Relaxed structures from a DFT study of these cases:
- a 2-atom Rh cluster on monolayer 1T-SnS2
- a single Rh adatom on monolayer 1T-SnS2
- a 3-atom Rh cluster on monolayer 1T-SnS2
- a 4-atom Rh cluster on monolayer 1T-SnS2
- a 5-atom Rh cluster on monolayer 1T-SnS2
- a 6-atom Rh cluster on monolayer 1T-SnS2

They can include metastable forms and reference structures, such as a clean host or a free molecule. Learned potentials proposed many of the starting structures, and made any amorphous part.

A slab (RhS32Sn16, net moment 1 μB), relaxed in r2SCAN+rVV10:
49
Lattice="14.6212 0 0 7.3106 12.6623 0 0 0 21.4" pbc="T T F"
S 7.17 8.37 1.832
S 11.107 8.368 1.833
S 9.137 11.788 1.829
S 7.314 2.127 2.023
S 10.962 2.126 2.023
S 16.449 5.249 2.032
S 5.494 5.27 2.046
S 9.139 5.267 2.036
S 12.782 5.269 2.046
S 14.634 8.423 1.991
S 18.265 8.424 1.992
S 12.817 11.628 1.991
S 16.449 11.624 1.979
S 20.08 11.628 1.991
S 3.662 2.101 2.056
S 14.614 2.1 2.057
Sn 9.138 9.515 2.653
Sn 16.449 9.507 3.45
Sn 7.328 0.009 3.47
Sn 10.949 0.009 3.471
Sn 1.828 3.144 3.52
Sn 5.494 3.161 3.515
Sn 9.139 3.165 3.505
Sn 12.782 3.161 3.517
Sn 3.652 6.318 3.493
Sn 7.32 6.318 3.525
Sn 10.957 6.318 3.527
Sn 14.626 6.318 3.493
Sn 12.852 9.514 3.454
Sn 20.045 9.514 3.454
Sn 11.006 12.651 3.519
Sn 21.892 12.651 3.519
S 5.48 7.412 4.932
S 12.798 7.411 4.932
S 16.449 7.391 4.937
S 14.673 10.558 4.925
S 18.223 10.558 4.925
S 1.829 1 4.966
S 5.519 1.063 4.97
S 9.138 1.054 4.952
S 12.758 1.064 4.971
S 3.654 4.215 4.974
S 7.312 4.202 4.984
S 10.964 4.203 4.986
S 14.624 4.215 4.975
S 9.137 7.356 5.004
S 7.057 10.582 5.048
S 11.214 10.579 5.046
Rh 9.136 9.649 5.098

A slab (RhS32Sn16, net moment 1 μB), relaxed in PBEsol:
49
Lattice="14.5828 0 0 7.2914 12.629 0 0 0 21.3437" pbc="T T F"
S 7.141 8.339 1.801
S 11.087 8.339 1.801
S 9.114 11.765 1.801
S 3.655 2.097 2.039
S 7.294 2.122 2.017
S 10.933 2.122 2.016
S 14.574 2.097 2.038
S 9.114 5.245 2.019
S 16.406 5.235 2.018
S 5.478 5.253 2.029
S 12.75 5.253 2.028
S 14.598 8.4 1.972
S 18.213 8.399 1.972
S 12.789 11.603 1.973
S 16.405 11.594 1.971
S 20.022 11.603 1.973
Sn 9.114 9.486 2.615
Sn 12.819 9.49 3.434
Sn 16.405 9.483 3.446
Sn 19.992 9.49 3.434
Sn 7.308 0.01 3.471
Sn 10.921 0.009 3.471
Sn 1.823 3.136 3.513
Sn 5.479 3.152 3.515
Sn 9.114 3.155 3.507
Sn 12.75 3.152 3.514
Sn 3.642 6.302 3.486
Sn 7.297 6.301 3.508
Sn 10.932 6.3 3.507
Sn 14.587 6.302 3.486
Sn 10.974 12.62 3.504
Sn 21.837 12.62 3.503
S 5.467 7.397 4.928
S 12.761 7.397 4.928
S 16.406 7.373 4.938
S 14.627 10.528 4.929
S 18.184 10.528 4.929
S 1.823 0.998 4.965
S 5.5 1.056 4.977
S 9.114 1.051 4.963
S 12.729 1.056 4.976
S 3.644 4.206 4.977
S 7.294 4.197 4.991
S 10.935 4.197 4.99
S 14.584 4.206 4.976
S 9.115 7.359 4.999
S 7.067 10.538 5.04
S 11.161 10.537 5.04
Rh 9.114 9.611 5.066

A slab (RhS32Sn16, net moment 1 μB), relaxed in rev-vdW-DF2:
49
Lattice="14.7316 0 0 7.3658 12.7579 0 0 0 21.5616" pbc="T T F"
S 7.219 8.427 1.825
S 11.195 8.427 1.825
S 9.207 11.881 1.819
S 7.369 2.143 2.039
S 11.045 2.143 2.039
S 9.207 5.3 2.044
S 16.573 5.289 2.041
S 14.746 8.488 1.998
S 18.4 8.488 1.998
S 12.921 11.72 1.998
S 16.573 11.713 1.995
S 20.226 11.72 1.998
S 3.693 2.119 2.062
S 14.722 2.119 2.062
S 5.535 5.306 2.053
S 12.88 5.307 2.053
Sn 9.207 9.586 2.635
Sn 7.383 0.01 3.505
Sn 11.031 0.01 3.505
Sn 1.842 3.168 3.545
Sn 5.535 3.184 3.549
Sn 9.207 3.187 3.54
Sn 12.88 3.184 3.549
Sn 3.679 6.366 3.519
Sn 7.37 6.363 3.545
Sn 11.044 6.362 3.545
Sn 14.736 6.366 3.52
Sn 12.951 9.587 3.473
Sn 16.573 9.581 3.482
Sn 20.195 9.587 3.473
Sn 11.087 12.751 3.54
Sn 22.059 12.751 3.54
S 1.841 1.012 5.013
S 5.558 1.069 5.023
S 9.208 1.062 5.007
S 12.856 1.069 5.022
S 3.68 4.248 5.021
S 7.369 4.237 5.036
S 11.046 4.237 5.036
S 14.734 4.248 5.02
S 16.573 7.448 4.983
S 5.521 7.47 4.976
S 12.893 7.47 4.975
S 14.778 10.637 4.976
S 18.368 10.637 4.976
S 9.207 7.428 5.061
Rh 9.206 9.704 5.11
S 7.141 10.644 5.095
S 11.272 10.643 5.095

A slab (Rh2S32Sn16, net moment 2 μB), relaxed in r2SCAN+rVV10:
50
Lattice="14.6212 0 0 7.3106 12.6623 0 0 0 21.4" pbc="T T F"
S 3.742 2.016 1.745
S 14.471 2.008 1.832
S 16.455 5.442 1.823
S 5.51 5.34 1.943
S 7.34 2.096 1.987
S 10.96 2.103 2.034
S 9.149 5.284 1.994
S 12.773 5.296 1.997
S 7.318 8.447 2.008
S 10.975 8.452 2.029
S 18.275 8.473 2.036
S 9.119 11.56 2.01
S 20.098 11.603 2.049
S 14.62 8.456 2.064
S 12.784 11.618 2.076
S 16.456 11.599 2.052
Sn 16.436 3.164 2.647
Sn 5.507 3.221 3.324
Sn 10.967 0.006 3.529
Sn 9.147 3.188 3.482
Sn 12.779 3.185 3.484
Sn 7.336 6.343 3.467
Sn 10.967 6.337 3.481
Sn 14.601 6.327 3.497
Sn 3.702 6.393 3.484
Sn 5.501 9.494 3.507
Sn 9.138 9.475 3.502
Sn 12.782 9.489 3.537
Sn 16.445 9.493 3.544
Sn 7.297 12.616 3.528
Sn 10.894 12.625 3.488
Sn 14.654 12.652 3.495
S 5.333 1.179 4.936
S 7.322 4.225 4.905
S 9.129 1.079 4.975
S 12.79 1.073 4.962
S 10.948 4.237 4.956
S 14.596 4.221 4.951
S 5.535 7.411 4.961
S 9.144 7.372 4.955
S 12.78 7.382 4.977
S 16.454 7.356 4.968
S 7.3 10.486 4.982
S 10.962 10.516 4.983
S 14.616 10.558 5.001
S 18.279 10.552 4.985
S 1.764 0.839 5.092
Rh 1.953 3.105 5.107
S 3.902 4.272 5.106
Rh 4.109 2.393 6.41

A slab (Rh2S32Sn16, net moment 2 μB), relaxed in r2SCAN+rVV10:
50
Lattice="14.6212 0 0 7.3106 12.6623 0 0 0 21.4" pbc="T T F"
S 12.678 11.519 1.847
S 16.598 11.523 1.837
S 7.332 2.253 1.85
S 3.639 2.121 1.999
S 10.996 2.139 2.005
S 14.624 2.113 2.006
S 5.484 5.306 2.015
S 9.143 5.278 2.046
S 12.797 5.276 2.015
S 16.45 5.274 2.008
S 7.313 8.441 2.044
S 10.966 8.437 2.043
S 14.614 8.404 2.004
S 18.279 8.438 2.03
S 9.112 11.592 2.013
S 20.108 11.608 2.03
Sn 14.645 12.646 2.735
Sn 10.992 0.026 3.493
Sn 14.607 0.015 3.495
Sn 5.455 3.229 3.454
Sn 9.177 3.17 3.509
Sn 12.805 3.173 3.483
Sn 16.438 3.172 3.476
Sn 7.318 6.333 3.517
Sn 10.98 6.323 3.506
Sn 14.62 6.318 3.483
Sn 18.257 6.335 3.496
Sn 9.139 9.488 3.516
Sn 12.807 9.462 3.505
Sn 16.44 9.462 3.493
Sn 20.101 9.498 3.508
Sn 10.895 12.654 3.452
S 10.983 10.566 4.948
S 18.257 10.561 4.942
S 1.79 1.066 4.951
S 9.282 1.116 5.01
S 12.827 1.074 4.963
S 5.302 1.156 4.97
S 3.626 4.246 4.953
S 7.305 4.195 4.952
S 10.996 4.241 4.971
S 14.624 4.219 4.951
S 16.447 7.349 4.964
S 5.477 7.382 4.966
S 9.142 7.383 4.98
S 12.791 7.352 4.97
S 14.636 10.405 5.004
S 7.309 10.558 4.965
Rh 7.271 0.03 5.225
Rh 5.754 0.908 7.06

A slab (Rh2S32Sn16), relaxed in r2SCAN+rVV10:
50
Lattice="14.6212 0 0 7.3106 12.6623 0 0 0 21.4" pbc="T T F"
S 20.266 11.7 1.46
S 18.111 8.355 1.838
S 16.291 11.507 1.838
S 10.953 2.248 1.882
S 7.424 8.362 1.882
S 14.695 2.149 2.003
S 12.768 5.253 2.029
S 16.49 5.282 2.036
S 10.933 8.431 2.029
S 14.562 8.407 1.998
S 12.82 11.64 2.036
S 9.208 11.652 2.003
S 3.723 2.149 2.057
S 7.332 2.121 2.116
S 5.503 5.29 2.116
S 9.104 5.256 2.132
Sn 20.071 9.551 2.646
Sn 18.307 12.606 2.646
Sn 3.708 0.03 3.509
Sn 0.122 0.07 3.508
Sn 12.837 3.147 3.491
Sn 1.88 3.196 3.509
Sn 10.947 6.32 3.53
Sn 14.603 6.285 3.479
Sn 16.338 9.433 3.469
Sn 9.144 9.544 3.491
Sn 12.745 9.504 3.479
Sn 7.327 0.004 3.571
Sn 9.141 3.134 3.618
Sn 5.503 3.177 3.588
Sn 3.666 6.343 3.571
Sn 7.285 6.349 3.617
S 16.381 7.32 4.949
S 12.779 7.378 4.948
S 14.53 10.526 4.949
S 9.211 0.981 5.023
S 1.93 1.115 4.98
S 5.505 1.06 5.025
S 12.937 1.102 4.974
S 3.67 4.237 5.025
S 11.005 4.187 4.986
S 14.644 4.22 4.962
S 9.129 7.437 4.986
S 5.455 7.486 5.023
S 10.977 10.572 4.962
S 7.423 10.653 4.974
S 7.311 4.221 5.071
Rh 19.912 9.853 5.07
Rh 18.488 12.318 5.07
S 17.74 10.242 5.352

A slab (Rh2S32Sn16, net moment 0.5 μB), relaxed in PBEsol:
50
Lattice="14.5828 0 0 7.2914 12.629 0 0 0 21.3437" pbc="T T F"
S 3.743 2.002 1.681
S 14.419 1.978 1.804
S 16.395 5.44 1.775
S 5.498 5.354 1.919
S 7.34 2.08 1.97
S 10.936 2.094 2.021
S 9.123 5.267 1.989
S 12.75 5.278 1.986
S 7.3 8.429 1.999
S 10.949 8.434 2.022
S 14.582 8.437 2.041
S 18.22 8.448 2.028
S 9.083 11.527 1.99
S 12.749 11.575 2.046
S 20.026 11.566 2.031
S 16.396 11.576 2.052
Sn 16.397 3.155 2.576
Sn 5.501 3.225 3.273
Sn 10.867 12.595 3.442
Sn 10.929 0.003 3.527
Sn 9.127 3.176 3.483
Sn 12.754 3.166 3.472
Sn 7.315 6.329 3.468
Sn 10.943 6.317 3.482
Sn 14.578 6.312 3.473
Sn 18.264 6.38 3.495
Sn 9.113 9.448 3.502
Sn 5.48 9.466 3.505
Sn 12.752 9.464 3.531
Sn 16.395 9.472 3.537
Sn 7.262 12.573 3.512
Sn 14.601 12.619 3.519
S 5.268 1.227 4.924
S 7.289 4.21 4.906
S 14.634 4.167 4.929
S 9.118 1.087 4.99
S 12.754 1.063 4.963
Rh 2.015 3.077 5.047
S 10.937 4.22 4.963
S 12.763 7.346 4.977
S 5.533 7.398 4.974
S 9.123 7.352 4.965
S 16.378 7.361 4.981
S 7.28 10.464 4.986
S 10.928 10.513 4.98
S 14.575 10.505 5.016
S 18.227 10.524 4.99
S 1.744 0.847 5.092
S 3.931 4.257 5.142
Rh 4.067 2.381 6.375

A slab (Rh2S32Sn16, net moment 0.5 μB), relaxed in rev-vdW-DF2:
50
Lattice="14.7316 0 0 7.3658 12.7579 0 0 0 21.5616" pbc="T T F"
S 3.78 2.027 1.7
S 14.571 2.006 1.823
S 16.55 5.484 1.789
S 5.566 5.402 1.936
S 7.415 2.107 1.995
S 11.048 2.117 2.047
S 9.222 5.322 2.017
S 12.883 5.332 2.018
S 7.377 8.514 2.021
S 18.407 8.541 2.046
S 9.179 11.642 2.011
S 20.226 11.68 2.048
S 11.064 8.519 2.051
S 14.729 8.524 2.07
S 12.875 11.692 2.073
S 16.568 11.691 2.071
Sn 16.567 3.186 2.6
Sn 5.56 3.261 3.309
Sn 9.222 3.209 3.522
Sn 12.885 3.197 3.512
Sn 7.391 6.394 3.503
Sn 11.056 6.381 3.524
Sn 14.729 6.377 3.515
Sn 18.451 6.451 3.517
Sn 9.207 9.543 3.538
Sn 5.537 9.561 3.538
Sn 7.331 12.698 3.534
Sn 10.974 12.722 3.479
Sn 14.758 12.744 3.543
Sn 11.04 0.002 3.561
Sn 12.882 9.561 3.573
Sn 16.563 9.568 3.572
S 9.21 1.097 5.036
S 12.883 1.068 5.006
S 5.313 1.243 4.982
S 14.787 4.207 4.989
S 7.37 4.255 4.955
S 11.051 4.261 5.015
S 9.215 7.429 5.013
S 12.895 7.421 5.03
S 16.543 7.442 5.03
S 5.593 7.476 5.018
S 7.352 10.574 5.026
S 11.038 10.62 5.031
S 18.413 10.631 5.034
S 1.74 0.85 5.137
Rh 2.038 3.099 5.096
S 14.725 10.616 5.064
S 3.961 4.307 5.199
Rh 4.11 2.415 6.451

A slab (Rh2S32Sn16, net moment 2 μB), relaxed in PBEsol:
50
Lattice="14.5828 0 0 7.2914 12.629 0 0 0 21.3437" pbc="T T F"
S 7.311 2.258 1.827
S 12.637 11.483 1.827
S 16.565 11.484 1.804
S 3.634 2.111 1.996
S 10.97 2.137 1.985
S 14.587 2.108 1.995
S 5.469 5.292 1.998
S 9.12 5.266 2.025
S 12.761 5.262 2.003
S 16.406 5.257 1.995
S 7.296 8.417 2.026
S 10.937 8.412 2.025
S 14.571 8.375 1.985
S 18.233 8.413 2.005
S 9.088 11.562 1.998
S 20.059 11.576 2.004
Sn 14.611 12.612 2.709
Sn 10.964 0.021 3.468
Sn 14.568 0.015 3.487
Sn 5.445 3.226 3.45
Sn 9.151 3.165 3.491
Sn 12.772 3.166 3.479
Sn 16.395 3.163 3.477
Sn 7.3 6.316 3.508
Sn 10.95 6.307 3.501
Sn 14.581 6.3 3.479
Sn 18.209 6.32 3.488
Sn 12.772 9.437 3.49
Sn 16.4 9.438 3.468
Sn 5.467 9.472 3.494
Sn 9.117 9.463 3.507
Sn 10.865 12.615 3.45
S 18.213 10.533 4.929
S 1.783 1.063 4.957
S 9.234 1.094 4.997
S 12.782 1.071 4.961
S 5.281 1.161 5.007
S 3.617 4.239 4.957
S 7.293 4.187 4.954
S 10.963 4.223 4.973
S 14.585 4.208 4.959
S 12.761 7.338 4.973
S 16.401 7.339 4.961
S 5.463 7.365 4.963
S 9.12 7.364 4.981
S 14.606 10.4 4.997
S 7.29 10.53 4.962
S 10.957 10.534 4.953
Rh 7.24 0.031 5.212
Rh 5.77 0.89 7.052

A slab (Rh2S32Sn16, net moment 2 μB), relaxed in rev-vdW-DF2:
50
Lattice="14.7316 0 0 7.3658 12.7579 0 0 0 21.5616" pbc="T T F"
S 7.388 2.278 1.842
S 12.77 11.6 1.841
S 16.735 11.601 1.824
S 3.667 2.135 2.014
S 14.735 2.129 2.021
S 11.083 2.159 2.01
S 5.523 5.349 2.021
S 9.214 5.322 2.049
S 12.891 5.315 2.029
S 16.573 5.311 2.021
S 11.046 8.496 2.049
S 14.721 8.459 2.01
S 18.419 8.498 2.033
S 9.177 11.68 2.021
S 20.265 11.695 2.032
S 7.368 8.504 2.051
Sn 14.761 12.741 2.72
Sn 11.077 0.022 3.507
Sn 14.716 0.015 3.526
Sn 9.245 3.199 3.525
Sn 12.902 3.198 3.517
Sn 16.562 3.196 3.513
Sn 5.499 3.262 3.478
Sn 7.375 6.382 3.542
Sn 11.062 6.371 3.539
Sn 14.73 6.364 3.517
Sn 18.394 6.385 3.526
Sn 12.901 9.532 3.524
Sn 16.568 9.533 3.507
Sn 9.208 9.559 3.542
Sn 20.255 9.569 3.532
Sn 10.973 12.744 3.478
S 1.803 1.074 5.003
S 12.915 1.082 5.011
S 7.367 4.231 4.998
S 3.655 4.281 5.003
S 11.075 4.267 5.021
S 14.735 4.251 5.007
S 5.52 7.439 5.011
S 9.211 7.44 5.028
S 12.891 7.413 5.021
S 16.569 7.411 5.011
S 7.366 10.637 5.011
S 11.068 10.641 4.998
S 18.399 10.64 4.979
S 9.332 1.11 5.054
S 5.34 1.171 5.053
S 14.753 10.501 5.053
Rh 7.317 0.029 5.246
Rh 5.844 0.89 7.122

A slab (Rh3S32Sn16, net moment 1 μB), relaxed in r2SCAN+rVV10:
51
Lattice="14.6212 0 0 7.3106 12.6623 0 0 0 21.4" pbc="T T F"
S 14.596 2.032 1.736
S 16.572 5.425 1.706
S 3.844 2.032 1.833
S 12.752 5.313 1.812
S 10.871 2.08 1.924
S 7.297 2.062 2.039
S 5.536 5.293 1.962
S 9.137 5.251 1.966
S 7.35 8.473 1.994
S 18.27 8.49 1.991
S 20.083 11.58 1.969
S 11.006 8.516 2.058
S 14.592 8.513 2.105
S 9.18 11.592 2.071
S 16.392 11.597 2.103
S 12.763 11.623 2.199
Sn 1.902 3.195 2.65
Sn 12.744 3.189 3.165
Sn 10.961 6.348 3.346
Sn 9.091 3.139 3.448
Sn 14.659 6.337 3.402
Sn 3.705 6.379 3.404
Sn 7.332 6.353 3.448
Sn 7.291 12.574 3.397
Sn 5.513 3.194 3.471
Sn 5.491 9.486 3.461
Sn 9.138 9.488 3.541
Sn 18.235 12.631 3.499
Sn 7.292 0.006 3.624
Sn 12.793 9.532 3.636
Sn 16.463 9.487 3.573
Sn 3.637 0.028 3.693
S 12.842 1.127 4.828
S 7.347 4.242 4.936
S 11.07 4.3 4.899
S 5.505 7.392 4.911
S 9.158 7.356 4.924
S 9.128 1.101 5.007
S 3.786 4.355 4.975
S 16.554 7.371 4.955
S 7.271 10.507 4.956
S 18.299 10.518 4.984
S 5.521 1.16 5.067
Rh 1.874 3.195 5.134
S 12.724 7.189 5.06
S 10.945 10.497 5.103
S 14.646 10.546 5.087
S 14.349 4.064 5.181
S 1.485 0.933 5.271
Rh 14.358 2.12 6.187
Rh 12.76 5.157 6.208

A slab (Rh3S32Sn16, net moment 1 μB), relaxed in r2SCAN+rVV10:
51
Lattice="14.6212 0 0 7.3106 12.6623 0 0 0 21.4" pbc="T T F"
S 10.876 2.228 1.713
S 14.69 2.186 1.692
S 20.115 11.433 1.7
S 9.218 11.521 1.939
S 16.268 11.46 1.918
S 3.739 2.119 1.966
S 7.296 2.109 2.044
S 9.13 5.31 2.039
S 12.812 5.399 1.985
S 16.447 5.368 2.013
S 5.487 5.295 2.058
S 10.995 8.448 2.096
S 18.249 8.421 2.108
S 7.297 8.458 2.101
S 12.8 11.6 2.142
S 14.618 8.453 2.151
Sn 18.236 12.648 2.646
Sn 0.021 0.031 3.066
Sn 12.817 3.227 3.204
Sn 1.869 3.176 3.273
Sn 5.486 3.173 3.517
Sn 9.122 3.189 3.478
Sn 7.303 6.326 3.545
Sn 10.954 6.333 3.543
Sn 9.168 9.495 3.523
Sn 3.677 0.014 3.57
Sn 7.31 0.029 3.584
Sn 3.663 6.303 3.562
Sn 14.637 6.348 3.586
Sn 12.789 9.498 3.628
Sn 16.441 9.457 3.642
Sn 20.055 9.452 3.56
S 1.662 1.133 4.86
S 13.004 1.214 4.85
S 14.664 4.045 4.89
S 3.626 4.179 4.943
S 10.988 4.189 4.887
S 7.192 10.709 4.897
S 5.52 1.109 5.045
S 9.199 1.096 4.967
S 7.314 4.221 4.985
S 5.494 7.346 5.028
S 9.127 7.394 5.008
S 16.451 7.325 5.068
S 12.778 7.356 5.05
S 10.937 10.518 5.058
S 14.632 10.57 5.065
Rh 18.487 12.638 5.118
S 18.256 10.323 5.175
Rh 14.581 1.988 6.099
Rh 20.754 12.174 6.363

A slab (Rh3S32Sn16), relaxed in r2SCAN+rVV10:
51
Lattice="14.6212 0 0 7.3106 12.6623 0 0 0 21.4" pbc="T T F"
S 20.108 11.609 1.242
S 10.937 2.293 1.841
S 14.651 2.29 1.842
S 7.454 8.326 1.841
S 18.134 8.323 1.842
S 9.309 11.543 1.842
S 16.275 11.543 1.842
S 12.792 5.292 2
S 10.979 8.432 2.001
S 14.608 8.434 2
S 9.09 5.248 2.089
S 16.502 5.248 2.09
S 12.796 11.667 2.09
S 3.662 2.114 2.171
S 7.304 2.113 2.171
S 5.482 5.269 2.171
Sn 0.016 0.01 2.645
Sn 10.949 0.011 2.644
Sn 5.483 9.477 2.644
Sn 12.793 3.228 3.493
Sn 10.959 6.327 3.485
Sn 14.629 6.327 3.485
Sn 9.192 9.464 3.493
Sn 12.794 9.505 3.485
Sn 16.395 9.466 3.491
Sn 3.657 0.002 3.614
Sn 7.307 0.003 3.614
Sn 1.831 3.166 3.613
Sn 9.134 3.167 3.613
Sn 3.656 6.327 3.614
Sn 7.309 6.327 3.613
Sn 5.482 3.165 3.679
S 12.791 7.385 4.942
S 1.707 0.986 5.027
S 9.253 0.987 5.028
S 10.963 4.266 4.979
S 14.623 4.265 4.979
S 9.176 7.361 4.979
S 16.413 7.362 4.979
S 5.481 7.52 5.028
S 11.005 10.531 4.98
S 14.583 10.533 4.979
S 5.483 1.044 5.108
S 3.645 4.227 5.108
S 7.319 4.226 5.108
Rh 20.105 9.868 5.068
Rh 18.598 12.477 5.068
Rh 21.606 12.474 5.067
S 12.793 1.485 5.282
S 7.682 10.337 5.282
S 17.907 10.339 5.279

A slab (Rh3S32Sn16), relaxed in PBEsol:
51
Lattice="14.5828 0 0 7.2914 12.629 0 0 0 21.3437" pbc="T T F"
S 14.569 2.133 1.748
S 10.863 2.241 1.683
S 20.077 11.478 1.734
S 16.2 11.481 1.831
S 3.665 2.073 1.933
S 7.247 2.108 1.941
S 9.187 11.545 1.916
S 5.437 5.289 1.992
S 9.128 5.303 1.962
S 12.779 5.402 1.981
S 16.375 5.363 2.022
S 7.313 8.39 1.968
S 10.99 8.431 2.075
S 18.179 8.414 2.075
S 12.741 11.541 2.061
S 14.622 8.441 2.203
Sn 10.859 0.003 2.659
Sn 0.039 0.014 3.169
Sn 12.748 3.244 3.207
Sn 1.846 3.181 3.279
Sn 5.445 3.171 3.447
Sn 9.066 3.201 3.379
Sn 5.489 9.38 3.412
Sn 7.249 0.026 3.469
Sn 3.646 6.307 3.545
Sn 7.287 6.303 3.461
Sn 10.93 6.319 3.523
Sn 9.165 9.444 3.512
Sn 10.948 12.608 3.514
Sn 14.587 6.345 3.646
Sn 12.773 9.481 3.631
Sn 16.42 9.495 3.714
S 1.659 1.18 4.907
S 10.94 4.142 4.864
S 3.613 4.182 4.923
S 7.29 4.209 4.915
S 7.235 10.596 4.858
S 5.466 1.101 4.966
S 9.011 1.175 4.962
S 14.574 3.954 4.956
S 5.506 7.316 4.975
S 9.11 7.302 4.983
Rh 10.902 0.021 5.143
S 16.443 7.312 5.12
S 12.706 7.361 5.08
S 10.96 10.524 5.055
S 14.545 10.635 5.085
S 13.016 0.912 5.259
S 18.577 10.412 5.328
Rh 14.604 2.038 6.174
Rh 20.325 11.582 6.201

A slab (Rh3S32Sn16), relaxed in rev-vdW-DF2:
51
Lattice="14.7316 0 0 7.3658 12.7579 0 0 0 21.5616" pbc="T T F"
S 10.977 2.255 1.703
S 20.28 11.592 1.748
S 14.725 2.157 1.756
S 16.364 11.62 1.834
S 9.271 11.666 1.932
S 3.709 2.104 1.956
S 7.322 2.132 1.975
S 5.502 5.336 2.031
S 9.22 5.354 1.998
S 16.557 5.415 2.036
S 12.895 5.473 1.981
S 7.385 8.464 1.999
S 11.097 8.518 2.106
S 18.378 8.484 2.094
S 12.871 11.656 2.082
S 14.761 8.532 2.222
Sn 18.336 12.752 2.679
Sn 0.037 0.017 3.196
Sn 12.881 3.298 3.196
Sn 1.871 3.216 3.306
Sn 9.158 3.233 3.426
Sn 5.546 9.467 3.445
Sn 7.322 0.021 3.505
Sn 5.503 3.202 3.497
Sn 7.364 6.365 3.514
Sn 11.064 12.734 3.538
Sn 3.687 6.369 3.586
Sn 11.041 6.387 3.566
Sn 9.256 9.541 3.554
Sn 14.742 6.419 3.666
Sn 12.896 9.579 3.675
Sn 16.581 9.589 3.744
S 11.068 4.176 4.904
S 7.303 10.703 4.913
S 5.52 1.109 5.015
S 1.676 1.198 4.956
S 9.102 1.182 5.019
S 14.714 4 4.985
S 3.648 4.224 4.976
S 7.371 4.25 4.978
S 5.561 7.39 5.033
S 9.206 7.373 5.044
S 12.839 7.433 5.128
S 11.067 10.635 5.11
S 14.678 10.744 5.137
Rh 11.011 0.013 5.186
S 16.604 7.374 5.167
S 13.147 0.932 5.321
S 18.77 10.519 5.394
Rh 14.753 2.08 6.234
Rh 20.53 11.704 6.27

A slab (Rh4S32Sn16), relaxed in r2SCAN+rVV10:
52
Lattice="14.6212 0 0 7.3106 12.6623 0 0 0 21.4" pbc="T T F"
S 16.555 5.337 1.586
S 14.614 1.922 1.68
S 12.627 5.364 1.68
S 10.741 1.98 1.863
S 5.597 5.248 1.934
S 18.31 8.554 1.934
S 3.776 1.982 1.986
S 14.57 8.611 1.986
S 7.298 2.07 2.127
S 9.12 5.292 2.056
S 7.37 8.476 2.071
S 16.407 11.616 2.127
S 20.109 11.583 2.056
S 10.996 8.472 2.181
S 9.179 11.618 2.181
S 12.774 11.596 2.237
Sn 12.729 3.128 2.63
Sn 1.885 3.183 3.026
Sn 14.665 6.373 3.026
Sn 3.71 6.363 3.174
Sn 5.511 3.182 3.542
Sn 10.925 6.318 3.54
Sn 7.311 6.351 3.517
Sn 5.5 9.487 3.517
Sn 16.477 9.513 3.542
Sn 21.9 12.633 3.54
Sn 9.101 3.173 3.555
Sn 9.131 9.493 3.644
Sn 18.264 12.626 3.555
Sn 3.655 0.006 3.702
Sn 12.799 9.493 3.702
Sn 14.606 12.654 3.669
S 3.559 4.359 4.784
S 14.93 4.399 4.772
S 16.52 7.234 4.784
S 5.439 7.361 4.891
S 9.152 1.063 5.044
S 1.656 1.28 4.958
S 7.292 4.262 5.019
S 12.903 7.126 4.958
S 9.113 7.377 5.046
S 7.29 10.535 5.046
S 18.302 10.515 5.019
S 12.763 0.941 5.051
S 5.473 1.098 5.114
Rh 12.857 3.202 5.126
S 10.852 4.252 5.051
S 14.654 10.522 5.114
S 10.942 10.538 5.158
Rh 16.435 5.268 6.037
Rh 15.1 2.86 6.32
Rh 13.682 5.316 6.32

A slab (Rh4S32Sn16, net moment 2 μB), relaxed in r2SCAN+rVV10:
52
Lattice="14.6212 0 0 7.3106 12.6623 0 0 0 21.4" pbc="T T F"
S 11.028 1.914 1.668
S 12.918 5.348 1.73
S 8.999 5.428 1.669
S 7.13 2.006 1.818
S 14.705 1.988 1.991
S 5.457 5.307 2.031
S 16.508 5.294 1.972
S 14.666 8.484 1.972
S 10.902 8.575 1.991
S 16.463 11.569 2.031
S 3.631 2.073 2.05
S 18.337 8.477 2.1
S 12.749 11.605 2.051
S 7.338 8.461 2.217
S 9.093 11.581 2.2
S 20.135 11.621 2.217
Sn 9.143 3.168 2.608
Sn 12.841 3.184 3.129
Sn 11.006 6.363 3.13
Sn 14.642 6.343 3.376
Sn 10.907 0 3.537
Sn 5.451 3.161 3.472
Sn 16.457 3.195 3.48
Sn 7.282 6.28 3.537
Sn 18.273 6.341 3.521
Sn 12.823 9.489 3.48
Sn 16.455 9.489 3.521
Sn 14.602 12.637 3.472
Sn 10.948 12.652 3.584
Sn 0.006 0.006 3.697
Sn 9.146 9.499 3.696
Sn 20.094 9.491 3.684
S 14.614 4.236 4.818
S 11.329 4.43 4.834
S 12.803 7.373 4.818
S 16.418 7.369 4.944
S 9.046 0.955 5.024
S 5.484 1.056 4.961
S 12.615 1.279 4.996
S 3.641 4.22 4.964
S 7.178 4.191 5.024
S 9.243 7.12 4.996
S 14.613 10.54 4.965
S 1.838 1.109 5.056
Rh 9.248 3.229 5.136
S 5.467 7.348 5.055
S 11.018 10.534 5.056
S 18.235 10.558 5.056
S 7.306 10.549 5.169
Rh 11.465 2.866 6.435
Rh 10.044 5.33 6.435
Rh 9.384 3.307 7.677
